Relaxed structures: Fm-3m Au(111) on P63/mmc Nb2GaC(0001)

16 cells of Au(111) on 13 of Nb2GaC(0001), with [01-1] along [7-5-20]; the film is strained by −3.1% and −3.1% in the plane and +4.1% along its normal. The learned potential PET-MAD placed the film on the substrate, for up to three pairs of terminations. DFT then relaxed up to 6 Å on each side of the interface, with the rest of the substrate held and the rest of the film rigid, and the same atoms of each slab alone.

The interface (Au80C26Ga26Nb52), relaxed in r2SCAN+rVV10:
184
Lattice="-3.1261 10.8293 0 -7.8154 -8.122 0 0 0 38.4" pbc="T T F"
Ga -7.812 -6.321 7.317
Ga -6.249 -3.614 7.317
Ga -7.812 -0.906 7.317
Ga -4.686 -0.906 7.317
Ga -1.56 -0.906 7.317
Ga -9.375 1.801 7.317
Ga -6.249 1.801 7.317
Ga -3.123 1.801 7.317
Ga -7.812 4.508 7.317
Ga -4.686 4.508 7.317
Ga -1.56 4.508 7.317
Ga -6.249 7.216 7.317
Ga -3.123 7.216 7.317
Nb -7.817 -4.513 9.419
Nb -4.691 -4.513 9.419
Nb -9.38 -1.805 9.419
Nb -6.254 -1.805 9.419
Nb -3.128 -1.805 9.419
Nb -7.817 0.902 9.419
Nb -4.691 0.902 9.419
Nb -1.565 0.902 9.419
Nb -9.38 3.609 9.419
Nb -6.254 3.609 9.419
Nb -3.128 3.61 9.419
Nb -4.691 6.317 9.419
Nb -3.128 9.024 9.419
C -6.256 -5.415 10.643
C -7.819 -2.708 10.643
C -4.692 -2.708 10.643
C -9.382 0 10.643
C -6.256 0 10.643
C -3.129 0 10.643
C -0.003 0 10.643
C -7.819 2.707 10.643
C -4.692 2.707 10.643
C -1.566 2.707 10.643
C -6.256 5.414 10.643
C -3.129 5.414 10.643
C -4.692 8.122 10.643
Nb -7.818 -6.317 11.869
Nb -6.255 -3.61 11.869
Nb -7.818 -0.903 11.869
Nb -4.692 -0.903 11.869
Nb -1.566 -0.902 11.869
Nb -9.381 1.805 11.869
Nb -6.255 1.805 11.869
Nb -3.129 1.805 11.869
Nb -7.818 4.512 11.869
Nb -4.692 4.512 11.869
Nb -1.566 4.512 11.869
Nb -6.255 7.219 11.869
Nb -3.129 7.219 11.869
Ga -7.815 -4.512 14.031
Ga -4.689 -4.512 14.031
Ga -9.378 -1.805 14.031
Ga -6.252 -1.805 14.031
Ga -3.126 -1.805 14.031
Ga -7.815 0.902 14.031
Ga -4.689 0.902 14.031
Ga -1.563 0.902 14.031
Ga -9.378 3.61 14.031
Ga -6.252 3.61 14.031
Ga -3.126 3.61 14.031
Ga -4.689 6.317 14.031
Ga -3.126 9.024 14.031
Nb -7.818 -6.308 16.202
Nb -6.261 -3.597 16.208
Nb -7.825 -0.913 16.203
Nb -4.682 -0.905 16.192
Nb -1.562 -0.911 16.193
Nb -9.385 1.796 16.183
Nb -6.238 1.798 16.183
Nb -3.104 1.802 16.206
Nb -7.817 4.519 16.184
Nb -4.677 4.506 16.206
Nb -1.564 4.512 16.231
Nb -6.256 7.215 16.194
Nb -3.138 7.202 16.209
C -6.253 -5.422 17.429
C -4.707 -2.705 17.439
C -9.382 -0.003 17.429
C -6.259 0.02 17.412
C -3.104 0.003 17.441
C -10.915 2.694 17.411
C -7.815 2.697 17.385
C -4.685 2.695 17.433
C -6.274 5.382 17.416
C -4.689 8.096 17.442
C -7.837 -2.693 17.49
C -1.539 2.708 17.488
C -3.134 5.383 17.497
Nb -7.758 -4.497 18.643
Nb -4.681 -4.511 18.614
Nb -9.428 -1.762 18.645
Nb -6.252 -1.757 18.612
Nb -3.129 -1.816 18.597
Nb -7.833 0.917 18.602
Nb -4.684 0.87 18.61
Nb -1.511 0.868 18.62
Nb -3.135 3.541 18.643
Nb -9.352 3.603 18.604
Nb -6.272 3.568 18.601
Nb -4.748 6.285 18.618
Nb -3.147 9.03 18.614
Au -4.353 -0.795 20.944
Au -7.831 2.661 20.925
Au -7.57 -7.571 21.005
Au -5.573 -5.63 21.009
Au -3.46 -3.429 20.952
Au -6.227 -3.035 21.004
Au -1.601 -1.369 20.957
Au -6.939 -0.163 21.011
Au -9.583 0.608 21.003
Au -2.623 1.362 21.04
Au -5.198 2.147 21.015
Au -5.836 4.847 21.018
Au -3.7 6.866 21.043
Au -8.397 -4.955 21.219
Au -8.807 -2.198 21.238
Au -3.168 4.189 21.262
Au -4.684 -2.267 23.498
Au -2.763 -0.24 23.513
Au -5.465 0.471 23.512
Au -8.187 1.14 23.536
Au -6.269 3.186 23.546
Au -9.006 3.807 23.542
Au -7.051 5.87 23.517
Au -5.082 7.904 23.51
Au -3.136 9.899 23.518
Au -6.638 -4.32 23.583
Au -7.368 -1.57 23.629
Au -0.808 1.746 23.638
Au -3.538 2.489 23.614
Au -4.316 5.235 23.642
Au -2.311 7.235 23.594
Au -1.544 4.506 23.692
Au -7.001 -5.83 26.044
Au -5.047 -3.799 26.044
Au -7.783 -3.122 26.044
Au -3.094 -1.769 26.044
Au -5.829 -1.092 26.044
Au -8.564 -0.415 26.044
Au -1.14 0.262 26.044
Au -3.875 0.939 26.044
Au -6.61 1.616 26.044
Au -9.346 2.292 26.044
Au -1.921 2.969 26.044
Au -4.657 3.646 26.044
Au -7.392 4.323 26.044
Au -2.703 5.676 26.044
Au -5.438 6.353 26.044
Au -3.484 8.384 26.044
Au -7.388 -7.411 28.524
Au -5.434 -5.381 28.524
Au -8.17 -4.704 28.524
Au -3.481 -3.35 28.524
Au -6.216 -2.673 28.524
Au -8.951 -1.997 28.524
Au -1.527 -1.32 28.524
Au -4.262 -0.643 28.524
Au -6.998 0.034 28.524
Au -9.733 0.711 28.524
Au -2.308 1.388 28.524
Au -5.044 2.064 28.524
Au -7.779 2.741 28.524
Au -3.09 4.095 28.524
Au -5.825 4.772 28.524
Au -3.872 6.802 28.524
Au -6.609 -4.251 31.068
Au -4.655 -2.22 31.068
Au -7.39 -1.543 31.068
Au -2.701 -0.19 31.068
Au -5.436 0.487 31.068
Au -8.172 1.164 31.068
Au -0.747 1.841 31.068
Au -3.482 2.518 31.068
Au -6.218 3.194 31.068
Au -8.953 3.871 31.068
Au -1.528 4.548 31.068
Au -4.264 5.225 31.068
Au -6.999 5.902 31.068
Au -2.31 7.255 31.068
Au -5.046 7.932 31.068
Au -3.092 9.963 31.068

The strained slab of Fm-3m Au(111) alone (Au80), relaxed in r2SCAN+rVV10:
80
Lattice="-3.1261 10.8293 0 -7.8154 -8.122 0 0 0 24" pbc="T T F"
Au -7.412 -7.487 7.024
Au -5.458 -5.457 7.026
Au -8.194 -4.78 7.025
Au -3.504 -3.426 7.025
Au -6.24 -2.749 7.026
Au -8.976 -2.073 7.025
Au -1.551 -1.395 7.024
Au -4.286 -0.719 7.025
Au -7.021 -0.042 7.025
Au -9.757 0.635 7.025
Au -2.332 1.312 7.023
Au -5.067 1.988 7.023
Au -7.803 2.665 7.025
Au -3.114 4.019 7.024
Au -5.849 4.696 7.024
Au -3.895 6.726 7.024
Au -6.643 -4.34 9.541
Au -4.689 -2.31 9.541
Au -7.424 -1.633 9.541
Au -2.735 -0.279 9.541
Au -5.47 0.398 9.541
Au -8.206 1.074 9.541
Au -0.781 1.751 9.54
Au -3.516 2.428 9.54
Au -6.252 3.105 9.541
Au -8.987 3.782 9.541
Au -1.563 4.459 9.542
Au -4.298 5.135 9.54
Au -7.033 5.812 9.541
Au -2.344 7.166 9.54
Au -5.079 7.843 9.54
Au -3.126 9.873 9.541
Au -7.033 -5.913 12.005
Au -5.079 -3.883 12.005
Au -7.815 -3.206 12.005
Au -3.126 -1.853 12.005
Au -5.861 -1.176 12.005
Au -8.596 -0.499 12.005
Au -1.172 0.178 12.005
Au -3.907 0.855 12.005
Au -6.643 1.532 12.005
Au -9.378 2.209 12.005
Au -1.953 2.885 12.005
Au -4.689 3.562 12.005
Au -7.424 4.239 12.005
Au -2.735 5.593 12.005
Au -5.47 6.269 12.005
Au -3.516 8.3 12.005
Au -7.42 -7.495 14.486
Au -5.466 -5.465 14.486
Au -8.202 -4.788 14.486
Au -3.513 -3.434 14.486
Au -6.248 -2.757 14.486
Au -8.983 -2.08 14.486
Au -1.559 -1.404 14.486
Au -4.294 -0.727 14.486
Au -7.03 -0.05 14.486
Au -9.765 0.627 14.486
Au -2.34 1.304 14.486
Au -5.076 1.981 14.486
Au -7.811 2.657 14.486
Au -3.122 4.011 14.486
Au -5.857 4.688 14.486
Au -3.904 6.718 14.486
Au -6.641 -4.335 17.029
Au -4.687 -2.304 17.029
Au -7.422 -1.627 17.029
Au -2.733 -0.274 17.029
Au -5.468 0.403 17.029
Au -8.204 1.08 17.029
Au -0.779 1.757 17.029
Au -3.514 2.434 17.029
Au -6.25 3.111 17.029
Au -8.985 3.787 17.029
Au -1.56 4.464 17.029
Au -4.296 5.141 17.029
Au -7.031 5.818 17.029
Au -2.342 7.172 17.029
Au -5.077 7.848 17.029
Au -3.124 9.879 17.029
